Relaxed structures: P4/mmm MnAl(001) on P63/mmc Ru(10-10)

3 cells of MnAl(001) on 2 of Ru(10-10), with [100] along [1-210]; the film is strained by +1.9% and −3.3% in the plane and +0.7% along its normal. The learned potential PET-MAD placed the film on the substrate, for up to three pairs of terminations. DFT then relaxed up to 6 Å on each side of the interface, with the rest of the substrate held and the rest of the film rigid, and the same atoms of each slab alone.

The interface (12 Al, 12 Mn and 20 Ru atoms), relaxed in r2SCAN+rVV10:
44
Lattice="2.6992 0 0 0 8.5338 0 0 0 38.4" pbc="T T F"
Ru 0.001 3.196 7.163
Ru 0.001 7.463 7.163
Ru 1.352 1.063 7.825
Ru 1.352 5.33 7.825
Ru 1.349 3.199 9.349
Ru 1.349 7.466 9.349
Ru 0 1.065 10.118
Ru 0 5.332 10.118
Ru 2.698 3.2 11.703
Ru 2.698 7.466 11.703
Ru 1.349 1.053 12.477
Ru 1.349 5.346 12.477
Ru 1.349 3.2 13.994
Ru 1.349 7.466 14.084
Ru 2.698 1.054 14.8
Ru 2.698 5.345 14.8
Ru 2.698 3.2 16.232
Ru 2.698 7.466 16.419
Ru 1.349 1.167 17.13
Ru 1.349 5.232 17.131
Mn 0 3.199 18.756
Mn 0 0.273 19.025
Mn 0 6.123 19.026
Al 1.35 1.803 20.732
Al 1.35 4.594 20.733
Al 1.349 7.465 20.843
Mn 0 0.371 22.578
Mn 0 3.198 22.567
Mn 0 6.025 22.578
Al 1.349 1.776 24.378
Al 1.349 4.621 24.378
Al 1.349 7.465 24.378
Mn 0 0.354 26.151
Mn 0 3.198 26.151
Mn 0 6.043 26.151
Al 1.349 1.776 27.924
Al 1.349 4.621 27.924
Al 1.349 7.465 27.924
Mn 0 0.354 29.697
Mn 0 3.198 29.697
Mn 0 6.043 29.697
Al 1.349 1.776 31.47
Al 1.349 4.621 31.47
Al 1.349 7.465 31.47

The strained slab of P4/mmm MnAl(001) alone (12 Al and 12 Mn atoms), relaxed in r2SCAN+rVV10:
24
Lattice="2.6992 0 0 0 8.5338 0 0 0 25.6" pbc="T T F"
Mn 0.009 0.348 6.591
Mn 0.009 3.192 6.591
Mn 0.009 6.037 6.591
Al 1.359 1.77 8.377
Al 1.359 4.615 8.377
Al 1.359 7.459 8.377
Mn 0.009 0.348 10.141
Mn 0.009 3.192 10.141
Mn 0.009 6.037 10.141
Al 1.359 1.77 11.914
Al 1.359 4.615 11.914
Al 1.359 7.459 11.914
Mn 0.009 0.348 13.687
Mn 0.009 3.192 13.687
Mn 0.009 6.037 13.687
Al 1.359 1.77 15.46
Al 1.359 4.615 15.46
Al 1.359 7.459 15.46
Mn 0.009 0.348 17.232
Mn 0.009 3.192 17.232
Mn 0.009 6.037 17.232
Al 1.359 1.77 19.005
Al 1.359 4.615 19.005
Al 1.359 7.459 19.005

The interface (12 Al, 12 Mn and 20 Ru atoms), relaxed in r2SCAN+rVV10:
44
Lattice="2.6992 0 0 0 8.5338 0 0 0 38.4" pbc="T T F"
Ru 0.001 3.196 7.093
Ru 0.001 7.463 7.093
Ru 1.352 1.063 7.755
Ru 1.352 5.33 7.755
Ru 1.349 3.199 9.278
Ru 1.349 7.466 9.278
Ru 0 1.065 10.048
Ru 0 5.332 10.048
Ru 2.698 3.2 11.632
Ru 2.698 7.466 11.632
Ru 1.349 1.082 12.4
Ru 1.349 5.317 12.399
Ru 1.349 7.467 13.911
Ru 1.349 3.2 14.018
Ru 2.698 5.309 14.749
Ru 2.698 1.091 14.752
Ru 2.698 7.466 16.119
Ru 2.698 3.2 16.371
Ru 1.349 0.941 17.062
Ru 1.349 5.458 17.055
Al 2.698 7.477 18.608
Al 2.698 1.911 18.919
Al 2.698 4.524 18.93
Mn 1.349 0.33 20.557
Mn 1.349 6.103 20.562
Mn 1.349 3.212 20.74
Al 2.698 1.755 22.404
Al 2.698 4.675 22.402
Al 2.698 7.483 22.395
Mn 1.349 0.371 24.178
Mn 1.349 3.216 24.178
Mn 1.349 6.06 24.178
Al 2.698 1.793 25.951
Al 2.698 4.638 25.951
Al 2.698 7.482 25.951
Mn 1.349 0.371 27.724
Mn 1.349 3.216 27.724
Mn 1.349 6.06 27.724
Al 2.698 1.793 29.497
Al 2.698 4.638 29.497
Al 2.698 7.482 29.497
Mn 1.349 0.371 31.27
Mn 1.349 3.216 31.27
Mn 1.349 6.06 31.27

The strained slab of P4/mmm MnAl(001) alone (12 Al and 12 Mn atoms), relaxed in r2SCAN+rVV10:
24
Lattice="2.6992 0 0 0 8.5338 0 0 0 25.6" pbc="T T F"
Al 0.004 1.814 6.661
Al 0.004 4.658 6.661
Al 0.004 7.503 6.661
Mn 1.354 0.391 8.366
Mn 1.354 3.236 8.366
Mn 1.354 6.081 8.366
Al 0.004 1.814 10.146
Al 0.004 4.658 10.146
Al 0.004 7.503 10.146
Mn 1.354 0.391 11.914
Mn 1.354 3.236 11.914
Mn 1.354 6.081 11.914
Al 0.004 1.814 13.687
Al 0.004 4.658 13.687
Al 0.004 7.503 13.687
Mn 1.354 0.391 15.46
Mn 1.354 3.236 15.46
Mn 1.354 6.081 15.46
Al 0.004 1.814 17.232
Al 0.004 4.658 17.232
Al 0.004 7.503 17.232
Mn 1.354 0.391 19.005
Mn 1.354 3.236 19.005
Mn 1.354 6.081 19.005
